Relaxed structures from a DFT study of an adlayer of NH3 on Al-terminated RuAl(100)

They can include metastable forms and reference structures, such as a clean host or a free molecule. Learned potentials proposed many of the starting structures, and made any amorphous part.

A slab (Al48H24N8Ru36), relaxed in rev-vdW-DF2 with the first 48 atoms held:
116
Lattice="10.7907 0 0 -4.1503 9.9606 0 0 0 25" pbc="T T F"
Al 0 0 6
Al 4.15 0.83 6
Al 8.3 1.66 6
Al 1.66 2.49 6
Al 5.81 3.32 6
Al -0.83 4.15 6
Al 3.32 4.98 6
Al 7.471 5.81 6
Al 0.83 6.64 6
Al 4.98 7.471 6
Al -1.66 8.3 6
Al 2.49 9.131 6
Ru 2.075 0.415 7.496
Ru 6.225 1.245 7.496
Ru -0.415 2.075 7.496
Ru 3.735 2.905 7.496
Ru 7.886 3.735 7.496
Ru 1.245 4.565 7.496
Ru 5.395 5.395 7.496
Ru -1.245 6.225 7.496
Ru 2.905 7.056 7.496
Ru 7.055 7.886 7.496
Ru 0.415 8.716 7.496
Ru 4.565 9.546 7.496
Al 0 0 8.993
Al 4.15 0.83 8.993
Al 8.3 1.66 8.993
Al 1.66 2.49 8.993
Al 5.81 3.32 8.993
Al -0.83 4.15 8.993
Al 3.32 4.98 8.993
Al 7.471 5.81 8.993
Al 0.83 6.64 8.993
Al 4.98 7.471 8.993
Al -1.66 8.3 8.993
Al 2.49 9.131 8.993
Ru 2.075 0.415 10.489
Ru 6.225 1.245 10.489
Ru -0.415 2.075 10.489
Ru 3.735 2.905 10.489
Ru 7.886 3.735 10.489
Ru 1.245 4.565 10.489
Ru 5.395 5.395 10.489
Ru -1.245 6.225 10.489
Ru 2.905 7.056 10.489
Ru 7.055 7.886 10.489
Ru 0.415 8.716 10.489
Ru 4.565 9.546 10.489
Al 0.001 0 11.955
Al 4.179 0.85 11.981
Al 8.293 1.666 11.984
Al 1.665 2.524 11.981
Al 5.798 3.33 12.008
Al -0.83 4.15 11.986
Al 3.333 4.971 12.008
Al 7.465 5.777 11.981
Al 0.838 6.634 11.984
Al 4.952 7.45 11.981
Al -1.661 8.301 11.955
Al 2.49 9.131 11.982
Ru 2.099 0.451 13.457
Ru -0.41 2.062 13.503
Ru -1.25 6.238 13.503
Ru 7.031 7.849 13.458
Ru 0.402 8.72 13.5
Ru 4.578 9.542 13.5
Ru 6.238 1.258 13.557
Ru 3.724 2.891 13.596
Ru 7.883 3.722 13.56
Ru 1.248 4.579 13.56
Ru 5.407 5.409 13.597
Ru 2.893 7.042 13.557
Al -1.714 8.343 14.739
Al -4.097 9.919 14.739
Al -0.83 4.151 14.805
Al 2.49 9.131 14.789
Al 4.166 0.813 14.891
Al 8.333 1.636 14.889
Al 1.635 2.487 14.887
Al 5.793 3.326 14.898
Al 3.337 4.974 14.898
Al 7.496 5.814 14.887
Al 0.798 6.665 14.889
Al 4.964 7.487 14.891
N 4.087 0.561 17.001
N 8.553 1.414 17.006
N 1.353 2.249 17.013
N 6.103 3.323 17.002
N 3.025 4.978 17.002
N 7.78 6.053 17.014
N 0.577 6.888 17.007
N 5.044 7.74 17.002
H 9.38 0.798 17.09
H 1.101 1.25 17.133
H 7.105 3.559 17.074
H 2.021 4.746 17.068
H -2.761 7.053 17.133
H -0.25 7.504 17.089
H 5.859 8.348 17.205
H -0.879 9.915 17.207
H 4.936 0.048 17.299
H 0.518 2.807 17.268
H -2.175 5.497 17.267
H 4.195 8.253 17.299
H 7.769 0.915 17.461
H 8.768 2.268 17.546
H 5.977 2.413 17.468
H 3.152 5.886 17.469
H 0.362 6.035 17.549
H 1.361 7.388 17.462
H 4.01 1.395 17.604
H 5.595 4.021 17.567
H 3.527 4.277 17.568
H 5.123 6.907 17.606
H 2.082 2.464 17.711
H 7.053 5.837 17.713

A slab (Al48H24N8Ru36), relaxed in rev-vdW-DF2 with the first 48 atoms held:
116
Lattice="10.7907 0 0 -4.1503 9.9606 0 0 0 25" pbc="T T F"
Al 0 0 6
Al 4.15 0.83 6
Al 8.3 1.66 6
Al 1.66 2.49 6
Al 5.81 3.32 6
Al -0.83 4.15 6
Al 3.32 4.98 6
Al 7.471 5.81 6
Al 0.83 6.64 6
Al 4.98 7.471 6
Al -1.66 8.3 6
Al 2.49 9.131 6
Ru 2.075 0.415 7.496
Ru 6.225 1.245 7.496
Ru -0.415 2.075 7.496
Ru 3.735 2.905 7.496
Ru 7.886 3.735 7.496
Ru 1.245 4.565 7.496
Ru 5.395 5.395 7.496
Ru -1.245 6.225 7.496
Ru 2.905 7.056 7.496
Ru 7.055 7.886 7.496
Ru 0.415 8.716 7.496
Ru 4.565 9.546 7.496
Al 0 0 8.993
Al 4.15 0.83 8.993
Al 8.3 1.66 8.993
Al 1.66 2.49 8.993
Al 5.81 3.32 8.993
Al -0.83 4.15 8.993
Al 3.32 4.98 8.993
Al 7.471 5.81 8.993
Al 0.83 6.64 8.993
Al 4.98 7.471 8.993
Al -1.66 8.3 8.993
Al 2.49 9.131 8.993
Ru 2.075 0.415 10.489
Ru 6.225 1.245 10.489
Ru -0.415 2.075 10.489
Ru 3.735 2.905 10.489
Ru 7.886 3.735 10.489
Ru 1.245 4.565 10.489
Ru 5.395 5.395 10.489
Ru -1.245 6.225 10.489
Ru 2.905 7.056 10.489
Ru 7.055 7.886 10.489
Ru 0.415 8.716 10.489
Ru 4.565 9.546 10.489
Al 10.787 0.002 11.979
Al 4.154 0.828 11.979
Al 8.288 1.668 11.99
Al 1.645 2.5 11.974
Al 5.825 3.31 11.974
Al -0.818 4.142 11.99
Al 3.317 4.983 11.979
Al 7.474 5.808 11.979
Al 0.818 6.649 11.99
Al 4.965 7.481 11.974
Al -1.645 8.29 11.974
Al 2.503 9.122 11.99
Ru 2.075 0.415 13.501
Ru 6.214 1.218 13.546
Ru -0.436 2.055 13.546
Ru 3.735 2.905 13.501
Ru 7.906 3.756 13.546
Ru 1.256 4.592 13.546
Ru 5.395 5.395 13.501
Ru -1.256 6.199 13.546
Ru 2.885 7.035 13.546
Ru 7.055 7.886 13.501
Ru 0.436 8.736 13.546
Ru 4.576 9.572 13.546
Al 1.651 2.496 14.754
Al 5.819 3.314 14.754
Al 4.971 7.476 14.754
Al -1.651 8.294 14.754
Al 4.129 0.844 14.903
Al 8.276 1.677 14.879
Al -0.805 4.134 14.879
Al 3.341 4.966 14.903
Al 7.449 5.824 14.903
Al 0.805 6.657 14.879
Al 2.515 9.114 14.879
Al -4.129 9.947 14.903
N 3.909 0.99 17.015
N 7.978 1.878 17.012
N -0.505 3.937 17.012
N 3.561 4.82 17.015
N 7.23 5.972 17.015
N 0.509 6.858 17.012
N 2.815 8.917 17.012
N -3.909 9.8 17.015
H 7.017 1.545 17.181
H 3.057 1.559 17.17
H -0.444 2.921 17.181
H 7.92 2.895 17.176
H 0.456 4.274 17.176
H 4.414 4.252 17.17
H -0.452 6.524 17.182
H 6.378 6.54 17.17
H 0.45 7.874 17.177
H 2.878 7.902 17.181
H -3.057 9.232 17.17
H 3.776 9.255 17.176
H 3.752 0.09 17.498
H 0.399 0.74 17.497
H 4.68 1.481 17.498
H 2.791 4.328 17.498
H 7.073 5.072 17.498
H 3.719 5.72 17.498
H 8.001 6.463 17.497
H 6.111 9.309 17.498
H 8.587 1.474 17.744
H -1.113 4.344 17.744
H 1.118 6.453 17.744
H 2.207 9.324 17.744

A slab (Al48H24N8Ru36), relaxed in rev-vdW-DF2 with the first 48 atoms held:
116
Lattice="10.7907 0 0 -4.1503 9.9606 0 0 0 25" pbc="T T F"
Al 0 0 6
Al 4.15 0.83 6
Al 8.3 1.66 6
Al 1.66 2.49 6
Al 5.81 3.32 6
Al -0.83 4.15 6
Al 3.32 4.98 6
Al 7.471 5.81 6
Al 0.83 6.64 6
Al 4.98 7.471 6
Al -1.66 8.3 6
Al 2.49 9.131 6
Ru 2.075 0.415 7.496
Ru 6.225 1.245 7.496
Ru -0.415 2.075 7.496
Ru 3.735 2.905 7.496
Ru 7.886 3.735 7.496
Ru 1.245 4.565 7.496
Ru 5.395 5.395 7.496
Ru -1.245 6.225 7.496
Ru 2.905 7.056 7.496
Ru 7.055 7.886 7.496
Ru 0.415 8.716 7.496
Ru 4.565 9.546 7.496
Al 0 0 8.993
Al 4.15 0.83 8.993
Al 8.3 1.66 8.993
Al 1.66 2.49 8.993
Al 5.81 3.32 8.993
Al -0.83 4.15 8.993
Al 3.32 4.98 8.993
Al 7.471 5.81 8.993
Al 0.83 6.64 8.993
Al 4.98 7.471 8.993
Al -1.66 8.3 8.993
Al 2.49 9.131 8.993
Ru 2.075 0.415 10.489
Ru 6.225 1.245 10.489
Ru -0.415 2.075 10.489
Ru 3.735 2.905 10.489
Ru 7.886 3.735 10.489
Ru 1.245 4.565 10.489
Ru 5.395 5.395 10.489
Ru -1.245 6.225 10.489
Ru 2.905 7.056 10.489
Ru 7.055 7.886 10.489
Ru 0.415 8.716 10.489
Ru 4.565 9.546 10.489
Al 0.016 0.016 11.977
Al 4.152 0.83 11.985
Al 8.308 1.654 11.967
Al 1.658 2.5 12.002
Al 5.798 3.323 11.971
Al -0.809 4.168 11.989
Al 3.299 4.963 11.989
Al 7.483 5.808 11.971
Al 0.832 6.631 12.002
Al 4.973 7.476 11.967
Al -1.662 8.3 11.986
Al 2.474 9.114 11.977
Ru 2.104 0.423 13.544
Ru 6.234 1.244 13.501
Ru -0.432 2.103 13.541
Ru 7.906 3.709 13.488
Ru 5.375 5.421 13.488
Ru 2.922 7.028 13.54
Ru 7.047 7.887 13.501
Ru 0.386 8.707 13.544
Ru 4.565 9.546 13.485
Ru 3.733 2.896 13.561
Ru 1.245 4.565 13.602
Ru -1.243 6.235 13.561
Al 0.003 0.025 14.766
Al 5.841 3.345 14.762
Al 7.439 5.785 14.762
Al 2.487 9.105 14.766
Al 4.187 0.829 14.896
Al 8.294 1.624 14.88
Al 1.649 2.479 14.9
Al -0.842 4.171 14.896
Al 3.332 4.959 14.895
Al 0.841 6.651 14.899
Al 4.987 7.507 14.88
Al -1.697 8.301 14.896
N 4.513 0.808 17.017
N 8.159 1.424 16.992
N 1.495 2.388 17.02
N -1.278 4.249 17.012
H 8.473 4.28 16.989
N 3.774 4.877 17.011
H 4.813 4.868 16.985
N 0.998 6.745 17.018
N 5.117 7.708 16.993
N -2.029 8.312 17.017
H 7.632 0.544 17.138
H 5.638 8.59 17.14
H 5.241 0.079 17.155
H 0.767 1.67 17.212
H 1.727 7.462 17.206
H -2.761 9.037 17.156
H 4.94 1.706 17.296
H -2.454 7.409 17.285
H 1.184 3.274 17.448
H 1.31 5.859 17.447
H 9.072 1.293 17.46
H 2.33 2.09 17.544
H 7.634 2.17 17.475
H 3.508 3.987 17.45
H -0.99 5.125 17.466
H 0.165 7.044 17.544
H 5.644 6.964 17.477
H 4.201 7.833 17.458
H -1.004 3.486 17.65
H 3.76 0.604 17.693
H 3.485 5.623 17.661
H -1.282 8.514 17.701

A slab (Al48H27N9Ru36), relaxed in rev-vdW-DF2 with the first 48 atoms held:
120
Lattice="10.7907 0 0 -4.1503 9.9606 0 0 0 25" pbc="T T F"
Al 0 0 6
Al 4.15 0.83 6
Al 8.3 1.66 6
Al 1.66 2.49 6
Al 5.81 3.32 6
Al -0.83 4.15 6
Al 3.32 4.98 6
Al 7.471 5.81 6
Al 0.83 6.64 6
Al 4.98 7.471 6
Al -1.66 8.3 6
Al 2.49 9.131 6
Ru 2.075 0.415 7.496
Ru 6.225 1.245 7.496
Ru -0.415 2.075 7.496
Ru 3.735 2.905 7.496
Ru 7.886 3.735 7.496
Ru 1.245 4.565 7.496
Ru 5.395 5.395 7.496
Ru -1.245 6.225 7.496
Ru 2.905 7.056 7.496
Ru 7.055 7.886 7.496
Ru 0.415 8.716 7.496
Ru 4.565 9.546 7.496
Al 0 0 8.993
Al 4.15 0.83 8.993
Al 8.3 1.66 8.993
Al 1.66 2.49 8.993
Al 5.81 3.32 8.993
Al -0.83 4.15 8.993
Al 3.32 4.98 8.993
Al 7.471 5.81 8.993
Al 0.83 6.64 8.993
Al 4.98 7.471 8.993
Al -1.66 8.3 8.993
Al 2.49 9.131 8.993
Ru 2.075 0.415 10.489
Ru 6.225 1.245 10.489
Ru -0.415 2.075 10.489
Ru 3.735 2.905 10.489
Ru 7.886 3.735 10.489
Ru 1.245 4.565 10.489
Ru 5.395 5.395 10.489
Ru -1.245 6.225 10.489
Ru 2.905 7.056 10.489
Ru 7.055 7.886 10.489
Ru 0.415 8.716 10.489
Ru 4.565 9.546 10.489
Al 6.628 9.942 11.949
Al 4.164 0.84 11.975
Al 8.293 1.662 11.96
Al 1.682 2.522 11.969
Al 5.796 3.331 11.998
Al -0.826 4.167 11.975
Al 3.331 4.996 12.017
Al 7.458 5.801 11.986
Al 0.845 6.632 11.998
Al 4.96 7.44 12
Al -1.656 8.294 11.96
Al 2.486 9.116 11.986
Ru 2.064 0.44 13.453
Ru 6.232 1.245 13.523
Ru -0.388 2.075 13.452
Ru 7.876 3.743 13.521
Ru -1.248 6.231 13.523
Ru 7.044 7.862 13.505
Ru 0.425 8.71 13.522
Ru 4.548 9.527 13.504
Ru 3.732 2.913 13.563
Ru 1.254 4.565 13.563
Ru 5.41 5.384 13.618
Ru 2.889 7.066 13.618
Al 8.349 1.66 14.73
Al -1.678 8.345 14.729
Al 6.634 9.951 14.731
Al 4.129 0.82 14.798
Al -0.832 4.126 14.796
Al 1.653 2.48 14.888
Al 5.821 3.291 14.914
Al 3.325 4.991 14.916
Al 7.498 5.815 14.911
Al 0.8 6.638 14.913
Al 4.976 7.463 14.897
Al 2.483 9.158 14.91
N 1.45 2.189 16.984
N 5.916 3.001 17.017
N 3.228 4.801 17.027
N 7.759 5.808 17.024
N 0.5 6.611 17.015
N 5.248 7.889 16.973
N 2.377 9.395 17.024
H 0.861 1.342 17.061
H 6.269 7.936 17.105
H 4.933 8.867 17.071
H 5.167 2.321 17.243
H 8.385 5.003 17.2
H 0.166 5.656 17.241
H 1.394 9.665 17.2
H 6.803 2.541 17.293
H 3.572 3.869 17.297
H -0.267 7.25 17.296
H 7.114 0.212 17.378
H 2.256 4.842 17.362
H -2.538 6.648 17.376
H 2.33 1.975 17.485
H 0.945 2.939 17.485
H 3.762 5.489 17.584
H 6.925 5.681 17.617
H 1.292 6.811 17.645
H 2.578 8.575 17.616
H -1.237 9.316 17.648
H 9.078 2.428 17.66
H 5.795 3.805 17.651
H 4.848 7.342 17.757
N 8.553 1.75 18.24
N -1.671 8.574 18.225
H 9.213 0.975 18.403
H -2.642 8.889 18.371
H -1.22 8.622 19.149
H 8.416 2.197 19.157

A slab (Al48H27N9Ru36), relaxed in rev-vdW-DF2 with the first 48 atoms held:
120
Lattice="10.7907 0 0 -4.1503 9.9606 0 0 0 25" pbc="T T F"
Al 0 0 6
Al 4.15 0.83 6
Al 8.3 1.66 6
Al 1.66 2.49 6
Al 5.81 3.32 6
Al -0.83 4.15 6
Al 3.32 4.98 6
Al 7.471 5.81 6
Al 0.83 6.64 6
Al 4.98 7.471 6
Al -1.66 8.3 6
Al 2.49 9.131 6
Ru 2.075 0.415 7.496
Ru 6.225 1.245 7.496
Ru -0.415 2.075 7.496
Ru 3.735 2.905 7.496
Ru 7.886 3.735 7.496
Ru 1.245 4.565 7.496
Ru 5.395 5.395 7.496
Ru -1.245 6.225 7.496
Ru 2.905 7.056 7.496
Ru 7.055 7.886 7.496
Ru 0.415 8.716 7.496
Ru 4.565 9.546 7.496
Al 0 0 8.993
Al 4.15 0.83 8.993
Al 8.3 1.66 8.993
Al 1.66 2.49 8.993
Al 5.81 3.32 8.993
Al -0.83 4.15 8.993
Al 3.32 4.98 8.993
Al 7.471 5.81 8.993
Al 0.83 6.64 8.993
Al 4.98 7.471 8.993
Al -1.66 8.3 8.993
Al 2.49 9.131 8.993
Ru 2.075 0.415 10.489
Ru 6.225 1.245 10.489
Ru -0.415 2.075 10.489
Ru 3.735 2.905 10.489
Ru 7.886 3.735 10.489
Ru 1.245 4.565 10.489
Ru 5.395 5.395 10.489
Ru -1.245 6.225 10.489
Ru 2.905 7.056 10.489
Ru 7.055 7.886 10.489
Ru 0.415 8.716 10.489
Ru 4.565 9.546 10.489
Al 4.162 0.849 11.949
Al 8.305 1.675 11.986
Al 1.656 2.496 11.96
Al 5.83 3.351 12
Al -0.845 4.159 11.998
Al 3.332 4.99 11.986
Al 7.46 5.794 12.017
Al 0.826 6.623 11.975
Al 4.994 7.46 11.998
Al -1.682 8.268 11.969
Al 2.498 9.129 11.96
Al 6.627 9.95 11.976
Ru 2.086 0.39 13.454
Ru 6.242 1.264 13.504
Ru -0.425 2.081 13.522
Ru 3.747 2.928 13.505
Ru 1.247 4.559 13.523
Ru 2.915 7.048 13.521
Ru 0.388 8.716 13.451
Ru 4.559 9.545 13.523
Ru 7.901 3.725 13.618
Ru 5.38 5.407 13.618
Ru -1.254 6.226 13.563
Ru 7.059 7.877 13.563
Al 4.157 0.839 14.731
Al 1.678 2.446 14.729
Al 2.441 9.13 14.73
Al 0.022 0.01 14.799
Al 0.832 6.664 14.796
Al 8.307 1.632 14.911
Al 5.814 3.327 14.897
Al -0.8 4.153 14.913
Al 3.293 4.976 14.911
Al 7.466 5.8 14.916
Al 4.97 7.5 14.913
Al -1.653 8.31 14.888
N 8.414 1.396 17.024
N 5.551 2.899 16.974
N -0.5 4.18 17.015
N 3.032 4.983 17.023
N 7.551 5.995 17.027
N 4.873 7.791 17.017
N -1.446 8.599 16.984
H 5.851 1.915 17.059
H 4.531 2.869 17.122
H -0.845 9.438 17.061
H 9.397 1.123 17.198
H -0.167 5.135 17.24
H 2.405 5.789 17.2
H 5.622 8.471 17.243
H 0.267 3.542 17.296
H 7.227 6.939 17.282
H 3.987 8.252 17.291
H 7.826 0.621 17.381
H 2.537 4.143 17.375
H -2.275 5.931 17.38
H -0.95 7.842 17.485
H -2.322 8.824 17.485
H 1.232 1.473 17.64
H 8.216 2.217 17.616
H -1.292 3.98 17.644
H 3.866 5.111 17.617
H 6.989 5.327 17.581
H 4.993 6.988 17.653
H 1.713 8.377 17.672
H 5.972 3.434 17.755
N 1.674 2.213 18.214
H 2.645 1.894 18.349
N 2.241 9.054 18.251
H 1.582 9.827 18.421
H 1.232 2.165 19.142
H 2.386 8.604 19.166

A slab (Al48H27N9Ru36), relaxed in rev-vdW-DF2 with the first 48 atoms held:
120
Lattice="10.7907 0 0 -4.1503 9.9606 0 0 0 25" pbc="T T F"
Al 0 0 6
Al 4.15 0.83 6
Al 8.3 1.66 6
Al 1.66 2.49 6
Al 5.81 3.32 6
Al -0.83 4.15 6
Al 3.32 4.98 6
Al 7.471 5.81 6
Al 0.83 6.64 6
Al 4.98 7.471 6
Al -1.66 8.3 6
Al 2.49 9.131 6
Ru 2.075 0.415 7.496
Ru 6.225 1.245 7.496
Ru -0.415 2.075 7.496
Ru 3.735 2.905 7.496
Ru 7.886 3.735 7.496
Ru 1.245 4.565 7.496
Ru 5.395 5.395 7.496
Ru -1.245 6.225 7.496
Ru 2.905 7.056 7.496
Ru 7.055 7.886 7.496
Ru 0.415 8.716 7.496
Ru 4.565 9.546 7.496
Al 0 0 8.993
Al 4.15 0.83 8.993
Al 8.3 1.66 8.993
Al 1.66 2.49 8.993
Al 5.81 3.32 8.993
Al -0.83 4.15 8.993
Al 3.32 4.98 8.993
Al 7.471 5.81 8.993
Al 0.83 6.64 8.993
Al 4.98 7.471 8.993
Al -1.66 8.3 8.993
Al 2.49 9.131 8.993
Ru 2.075 0.415 10.489
Ru 6.225 1.245 10.489
Ru -0.415 2.075 10.489
Ru 3.735 2.905 10.489
Ru 7.886 3.735 10.489
Ru 1.245 4.565 10.489
Ru 5.395 5.395 10.489
Ru -1.245 6.225 10.489
Ru 2.905 7.056 10.489
Ru 7.055 7.886 10.489
Ru 0.415 8.716 10.489
Ru 4.565 9.546 10.489
Al 4.183 0.839 11.991
Al 8.285 1.653 11.984
Al 1.67 2.517 11.972
Al 5.792 3.316 12.004
Al -0.832 4.152 11.973
Al 3.335 4.982 12.005
Al 7.461 5.784 11.974
Al 0.843 6.647 11.987
Al 4.952 7.46 11.988
Al -1.649 8.31 11.963
Al 2.488 9.13 12.001
Al 6.636 9.953 11.956
Ru 2.095 0.453 13.466
Ru -0.41 2.067 13.48
Ru 7.87 3.719 13.527
Ru 1.25 4.576 13.527
Ru -1.255 6.238 13.489
Ru 7.05 7.854 13.463
Ru 0.414 8.711 13.548
Ru 4.571 9.544 13.535
Ru 6.236 1.244 13.591
Ru 3.721 2.898 13.584
Ru 5.408 5.405 13.58
Ru 2.894 7.053 13.586
Al -4.096 9.94 14.73
Al -0.846 4.149 14.768
Al -1.7 8.333 14.771
Al 4.154 0.816 14.883
Al 8.335 1.651 14.881
Al 1.628 2.514 14.877
Al 5.794 3.331 14.883
Al 3.319 4.976 14.888
Al 7.492 5.797 14.878
Al 0.798 6.623 14.884
Al 4.988 7.484 14.872
Al 2.504 9.133 14.88
N 3.777 0.761 17.026
N 8.707 1.689 17.031
H 6.097 2.035 17.012
N 1.235 2.47 17.02
N 5.947 3.056 17.017
N 3.463 5.13 16.995
N 7.723 5.895 17.009
N 0.398 6.461 17.048
N 5.345 7.906 17
H 6.347 8.18 16.982
N 2.308 8.951 17.009
H 2.945 0.14 17.084
H 9.539 1.086 17.142
H 0.389 3.072 17.075
H -0.04 5.518 17.097
H 1.301 8.752 17.084
H 9.019 2.661 17.241
H 8.462 5.206 17.247
H 4.468 5.265 17.18
H -2.694 6.833 17.245
H -0.356 7.144 17.244
H 4.853 8.786 17.204
H 0.951 1.508 17.276
H 3.481 1.698 17.335
H 2.995 5.983 17.337
H 6.787 3.475 17.441
H 2.789 8.13 17.407
H 3.15 4.359 17.61
H 6.926 5.718 17.639
H 2.508 9.746 17.639
H 4.435 0.431 17.745
H 5.17 3.239 17.67
H 8.047 1.416 17.778
H 1.864 2.804 17.77
H 1.061 6.517 17.837
H 5.201 7.287 17.816

A slab (Al48H27N9Ru36), relaxed in rev-vdW-DF2 with the first 48 atoms held:
120
Lattice="10.7907 0 0 -4.1503 9.9606 0 0 0 25" pbc="T T F"
Al 0 0 6
Al 4.15 0.83 6
Al 8.3 1.66 6
Al 1.66 2.49 6
Al 5.81 3.32 6
Al -0.83 4.15 6
Al 3.32 4.98 6
Al 7.471 5.81 6
Al 0.83 6.64 6
Al 4.98 7.471 6
Al -1.66 8.3 6
Al 2.49 9.131 6
Ru 2.075 0.415 7.496
Ru 6.225 1.245 7.496
Ru -0.415 2.075 7.496
Ru 3.735 2.905 7.496
Ru 7.886 3.735 7.496
Ru 1.245 4.565 7.496
Ru 5.395 5.395 7.496
Ru -1.245 6.225 7.496
Ru 2.905 7.056 7.496
Ru 7.055 7.886 7.496
Ru 0.415 8.716 7.496
Ru 4.565 9.546 7.496
Al 0 0 8.993
Al 4.15 0.83 8.993
Al 8.3 1.66 8.993
Al 1.66 2.49 8.993
Al 5.81 3.32 8.993
Al -0.83 4.15 8.993
Al 3.32 4.98 8.993
Al 7.471 5.81 8.993
Al 0.83 6.64 8.993
Al 4.98 7.471 8.993
Al -1.66 8.3 8.993
Al 2.49 9.131 8.993
Ru 2.075 0.415 10.489
Ru 6.225 1.245 10.489
Ru -0.415 2.075 10.489
Ru 3.735 2.905 10.489
Ru 7.886 3.735 10.489
Ru 1.245 4.565 10.489
Ru 5.395 5.395 10.489
Ru -1.245 6.225 10.489
Ru 2.905 7.056 10.489
Ru 7.055 7.886 10.489
Ru 0.415 8.716 10.489
Ru 4.565 9.546 10.489
Al 0.003 0.01 11.979
Al 4.147 0.841 11.958
Al 8.319 1.686 11.98
Al 1.648 2.494 11.994
Al 5.819 3.328 11.981
Al -0.824 4.158 12.01
Al 3.312 4.971 11.979
Al 7.478 5.8 11.994
Al 0.811 6.611 11.986
Al 4.991 7.471 11.96
Al -1.666 8.289 11.978
Al 2.485 9.122 11.955
Ru 2.082 0.412 13.521
Ru 6.253 1.236 13.485
Ru 3.724 2.925 13.524
Ru 5.39 5.4 13.522
Ru 2.902 7.037 13.485
Ru 7.076 7.88 13.524
Ru 0.398 8.705 13.484
Ru 4.546 9.566 13.488
Ru -0.415 2.086 13.57
Ru 7.896 3.738 13.571
Ru 1.261 4.545 13.587
Ru -1.27 6.23 13.585
Al 4.184 0.844 14.715
Al 4.978 7.505 14.725
Al 5.805 3.304 14.802
Al 0.829 6.64 14.812
Al 2.462 9.092 14.777
Al 6.63 9.95 14.793
Al 8.302 1.661 14.904
Al 1.676 2.455 14.914
Al -0.821 4.162 14.915
Al 3.342 4.997 14.912
Al 7.431 5.811 14.919
Al -1.656 8.323 14.907
N 8.173 1.429 16.998
N 1.813 2.19 17.014
N -0.825 4.166 17.033
N 3.482 5.102 16.993
N 7.163 5.807 17.008
N -1.604 8.475 16.996
H 7.686 0.532 17.149
H 1.061 1.533 17.282
H 2.708 1.72 17.264
H 6.854 4.851 17.259
H 4.037 5.918 17.3
H 6.394 6.443 17.32
H -1.107 9.334 17.286
H -0.344 3.358 17.449
H 9.023 4.168 17.447
H 3.958 4.266 17.365
H -0.335 5.016 17.365
H -1.103 7.685 17.434
H -2.554 8.53 17.39
H 5.138 0.237 17.546
H 9.085 1.351 17.477
H 7.607 2.159 17.464
H 2.561 5.19 17.451
H 1.738 3.01 17.634
H 7.973 6.029 17.604
H 5.305 8.543 17.56
H 4.957 1.849 17.736
H 1.726 7.762 17.832
N 4.508 0.943 17.957
N 5.133 7.739 18.182
H 4.133 7.776 18.461
N 2.088 7.675 18.796
H 4.545 0.834 18.98
H 5.678 7.91 19.035
H 1.58 6.887 19.22
H 1.785 8.514 19.303
